Relaxed structures: Cmcm TaB(001) on R-3m RbHoSe2(10-14)

8 cells of TaB(001) on 3 of RbHoSe2(10-14), with [1-10] along [20-2-1]; the film is strained by +2.3% and −0.1% in the plane and −0.5% along its normal. The learned potential PET-MAD placed the film on the substrate, for up to three pairs of terminations. DFT then relaxed up to 6 Å on each side of the interface, with the rest of the substrate held and the rest of the film rigid, and the same atoms of each slab alone.

The interface (64 B, 18 Ho, 18 Rb, 36 Se and 64 Ta atoms), relaxed in r2SCAN+rVV10:
200
Lattice="0 9.2543 0 -12.5285 0 0 0 0 43.2" pbc="T T F"
Se -12.527 2.468 6.934
Se -8.351 2.468 6.934
Se -4.175 2.468 6.934
Rb -10.435 8.978 6.923
Rb -6.259 8.978 6.923
Rb -2.083 8.978 6.923
Ho -10.442 4.283 7.42
Ho -6.266 4.283 7.42
Ho -2.09 4.283 7.42
Se -8.353 6.285 7.383
Se -4.177 6.285 7.383
Se 0 6.285 7.383
Rb -8.352 1.654 10.25
Rb -4.176 1.654 10.25
Rb 0.001 1.654 10.25
Se -10.441 4.351 10.18
Se -6.265 4.351 10.18
Se -2.089 4.351 10.18
Ho -8.354 6.362 10.267
Ho -4.178 6.362 10.267
Ho -0.002 6.362 10.267
Se -10.442 8.289 10.475
Se -6.266 8.289 10.475
Se -2.089 8.289 10.475
Se -8.352 6.275 13.177
Se -4.176 6.275 13.177
Se 0 6.275 13.177
Rb -10.441 3.6 13.397
Rb -6.264 3.6 13.397
Rb -2.088 3.6 13.397
Ho -10.441 8.228 13.397
Ho -6.264 8.228 13.397
Ho -2.088 8.228 13.397
Se -8.352 0.926 13.618
Se -4.176 0.926 13.618
Se 0 0.926 13.618
Se -10.441 8.159 16.264
Se -6.264 8.159 16.264
Se -2.088 8.159 16.264
Ho -8.352 0.858 16.484
Ho -4.176 0.858 16.484
Ho 0 0.858 16.484
Rb -8.352 5.485 16.484
Rb -4.176 5.485 16.484
Rb 0 5.485 16.484
Se -10.441 2.811 16.704
Se -6.264 2.811 16.704
Se -2.088 2.811 16.704
Se -8.315 0.79 19.299
Se -4.183 0.817 19.303
Se -12.51 0.771 19.367
Rb -6.271 7.363 19.474
Ho -10.391 2.734 19.598
Ho -6.283 2.778 19.56
Ho -2.064 2.776 19.587
Rb -10.426 7.307 19.612
Rb -2.076 7.341 19.585
Se -4.19 4.732 19.737
Se -8.345 4.695 19.879
Se -12.465 4.609 20.016
Rb -4.199 0.16 22.429
Se -2.28 2.691 22.37
Rb -8.369 9.046 22.404
Se -10.051 2.362 22.501
Rb -0.03 8.843 22.537
Se -6.265 2.707 22.567
Ho -4.375 4.692 22.575
Se -6.181 6.829 22.747
Ho -8.24 4.686 22.897
Ho -12.355 3.782 22.993
Se -10.64 6.146 23.052
Se -1.939 6.088 23.501
Ta -9.475 2.227 25.276
Ta -6.226 3.245 25.305
Ta -6.265 7.876 25.314
B -5.281 0.728 25.427
B -11.591 3.184 25.44
B -8.419 4.281 25.396
Ta -3.057 4.435 25.416
B -5.226 5.348 25.371
Ta -12.465 5.756 25.359
Ta -9.468 6.805 25.367
B -8.419 8.862 25.43
Ta -0.025 1.015 25.505
B -2.141 1.94 25.49
B -2.205 6.767 25.48
B -11.609 7.905 25.521
Ta -3.108 9.096 25.519
Ta -7.161 0.984 26.808
Ta -7.126 5.597 26.802
Ta -4.041 2.133 26.852
B -11.188 2.241 26.92
B -8.053 3.327 26.86
Ta -0.868 3.355 26.857
Ta -10.261 4.498 26.863
B -4.912 4.453 26.894
B -1.786 5.706 26.898
Ta -4.065 6.754 26.862
B -8.062 7.963 26.918
Ta -0.864 7.984 26.928
Ta -10.242 9.146 26.853
B -4.966 9.106 26.943
B -1.804 1.062 27.005
B -11.187 6.886 26.953
Ta -9.376 2.132 28.45
Ta -6.263 3.258 28.448
B -5.328 0.87 28.467
Ta -12.498 0.993 28.486
B -2.18 2.053 28.488
B -11.562 3.223 28.473
B -8.437 4.359 28.451
Ta -3.11 4.431 28.457
B -5.322 5.482 28.456
Ta -12.509 5.606 28.465
B -2.183 6.663 28.466
Ta -9.367 6.751 28.462
B -11.554 7.834 28.498
Ta -6.261 7.884 28.457
B -8.43 8.982 28.469
Ta -3.131 9.056 28.483
Ta -7.135 0.994 30.016
Ta -4.008 2.149 30.02
B -11.195 2.244 30.045
Ta -0.867 3.315 30.022
B -8.075 3.384 30.025
Ta -10.257 4.47 30.024
B -4.941 4.529 30.025
Ta -7.132 5.612 30.01
B -1.808 5.704 30.033
Ta -4.008 6.765 30.015
B -11.203 6.866 30.044
Ta -0.874 7.937 30.032
B -8.072 8.017 30.037
Ta -10.258 9.102 30.025
B -4.956 9.166 30.04
B -1.811 1.08 30.055
B -5.309 0.883 31.591
Ta -12.509 0.951 31.592
B -2.177 2.04 31.591
Ta -9.376 2.108 31.592
B -11.573 3.197 31.591
Ta -6.244 3.265 31.592
B -8.441 4.353 31.591
Ta -3.112 4.422 31.592
B -5.309 5.51 31.591
Ta -12.509 5.578 31.592
Ta -9.376 6.735 31.592
B -2.177 6.667 31.591
B -11.573 7.824 31.591
Ta -6.244 7.892 31.592
B -8.441 8.98 31.591
Ta -3.112 9.049 31.592
B -1.812 1.069 33.148
B -11.209 2.226 33.148
B -8.077 3.382 33.148
B -4.945 4.539 33.148
B -1.812 5.696 33.148
B -11.209 6.853 33.148
B -8.077 8.01 33.148
B -4.945 9.166 33.148
Ta -7.143 0.996 33.159
Ta -4.011 2.153 33.159
Ta -0.879 3.31 33.159
Ta -10.275 4.467 33.159
Ta -7.143 5.623 33.159
Ta -4.011 6.78 33.159
Ta -0.879 7.937 33.159
Ta -10.275 9.094 33.159
B -5.323 0.911 34.694
B -2.191 2.067 34.694
B -11.587 3.224 34.694
B -8.455 4.381 34.694
B -5.323 5.538 34.694
B -2.191 6.695 34.694
B -11.587 7.851 34.694
B -8.455 9.008 34.694
Ta -12.505 0.95 34.78
Ta -9.373 2.107 34.78
Ta -6.241 3.264 34.78
Ta -3.109 4.42 34.78
Ta -12.505 5.577 34.78
Ta -9.373 6.734 34.78
Ta -6.241 7.891 34.78
Ta -3.109 9.047 34.78
B -4.979 0.005 36.2
Ta -7.12 0.937 36.248
B -1.847 1.162 36.2
Ta -3.988 2.093 36.248
B -11.243 2.319 36.2
Ta -0.856 3.25 36.248
B -8.111 3.476 36.2
Ta -10.252 4.407 36.248
B -4.979 4.633 36.2
Ta -7.12 5.564 36.248
B -1.847 5.789 36.2
Ta -3.988 6.721 36.248
B -11.243 6.946 36.2
Ta -0.856 7.877 36.248
B -8.111 8.103 36.2
Ta -10.252 9.034 36.248

The strained slab of Cmcm TaB(001) alone (64 B and 64 Ta atoms), relaxed in r2SCAN+rVV10:
128
Lattice="0 9.2543 0 -12.5285 0 0 0 0 24" pbc="T T F"
B -5.251 0.823 6.624
Ta -12.503 1.046 6.607
B -2.119 1.979 6.625
Ta -9.371 2.203 6.607
B -11.515 3.136 6.625
Ta -6.239 3.36 6.607
B -8.383 4.293 6.625
Ta -3.106 4.517 6.607
B -5.251 5.45 6.625
Ta -12.503 5.674 6.607
B -2.119 6.606 6.625
Ta -9.371 6.83 6.607
B -11.515 7.763 6.625
Ta -6.239 7.987 6.607
B -8.383 8.92 6.625
Ta -3.106 9.144 6.607
Ta -7.117 1.039 8.036
Ta -3.985 2.196 8.036
Ta -0.853 3.353 8.036
Ta -10.249 4.51 8.036
Ta -7.117 5.666 8.036
Ta -3.985 6.823 8.036
Ta -0.853 7.98 8.036
Ta -10.249 9.137 8.036
B -1.775 1.073 8.13
B -11.171 2.229 8.13
B -8.039 3.386 8.13
B -4.907 4.543 8.13
B -1.775 5.7 8.13
B -11.171 6.857 8.13
B -8.039 8.013 8.13
B -4.907 9.17 8.13
B -5.285 0.915 9.661
Ta -12.49 0.995 9.653
B -2.153 2.072 9.661
Ta -9.358 2.152 9.653
B -11.549 3.229 9.661
Ta -6.226 3.308 9.653
B -8.417 4.386 9.661
Ta -3.094 4.465 9.653
B -5.285 5.543 9.661
Ta -12.49 5.622 9.653
B -2.153 6.699 9.661
Ta -9.358 6.779 9.653
B -11.549 7.856 9.661
Ta -6.226 7.936 9.653
B -8.417 9.013 9.661
Ta -3.094 9.092 9.653
Ta -7.11 1.021 11.212
B -1.787 1.104 11.232
Ta -3.978 2.178 11.212
B -11.184 2.26 11.232
Ta -0.845 3.334 11.212
B -8.052 3.417 11.232
Ta -10.242 4.491 11.212
B -4.919 4.574 11.232
Ta -7.11 5.648 11.212
B -1.787 5.731 11.232
Ta -3.978 6.805 11.212
B -11.184 6.888 11.232
B -8.052 8.044 11.232
Ta -0.845 7.962 11.212
Ta -10.242 9.118 11.212
B -4.919 9.201 11.232
B -5.287 0.911 12.783
Ta -12.486 0.979 12.783
Ta -9.354 2.136 12.783
B -2.155 2.067 12.783
B -11.551 3.224 12.783
Ta -6.222 3.292 12.783
B -8.419 4.381 12.783
Ta -3.09 4.449 12.783
B -5.287 5.538 12.783
Ta -12.486 5.606 12.783
B -2.155 6.695 12.783
Ta -9.354 6.763 12.783
B -11.551 7.851 12.783
Ta -6.222 7.92 12.783
B -8.419 9.008 12.783
Ta -3.09 9.076 12.783
Ta -7.12 1.024 14.35
B -1.79 1.097 14.339
Ta -3.988 2.181 14.35
B -11.186 2.253 14.339
Ta -0.856 3.338 14.35
B -8.054 3.41 14.339
Ta -10.252 4.494 14.35
B -4.922 4.567 14.339
Ta -7.12 5.651 14.35
B -1.79 5.724 14.339
Ta -3.988 6.808 14.35
B -11.186 6.88 14.339
B -8.054 8.037 14.339
Ta -0.856 7.965 14.35
Ta -10.252 9.121 14.35
B -4.922 9.194 14.339
B -5.301 0.939 15.886
B -2.168 2.095 15.886
B -11.565 3.252 15.886
B -8.433 4.409 15.886
B -5.301 5.566 15.886
B -2.168 6.722 15.886
B -11.565 7.879 15.886
B -8.433 9.036 15.886
Ta -12.482 0.978 15.971
Ta -9.35 2.135 15.971
Ta -6.218 3.291 15.971
Ta -3.086 4.448 15.971
Ta -12.482 5.605 15.971
Ta -9.35 6.762 15.971
Ta -6.218 7.918 15.971
Ta -3.086 9.075 15.971
B -4.956 0.033 17.391
Ta -7.097 0.964 17.439
B -1.824 1.19 17.391
Ta -3.965 2.121 17.439
B -11.221 2.347 17.391
Ta -0.833 3.278 17.439
B -8.088 3.504 17.391
Ta -10.229 4.435 17.439
B -4.956 4.66 17.391
Ta -7.097 5.591 17.439
B -1.824 5.817 17.391
Ta -3.965 6.748 17.439
B -11.221 6.974 17.391
Ta -0.833 7.905 17.439
B -8.088 8.131 17.391
Ta -10.229 9.062 17.439
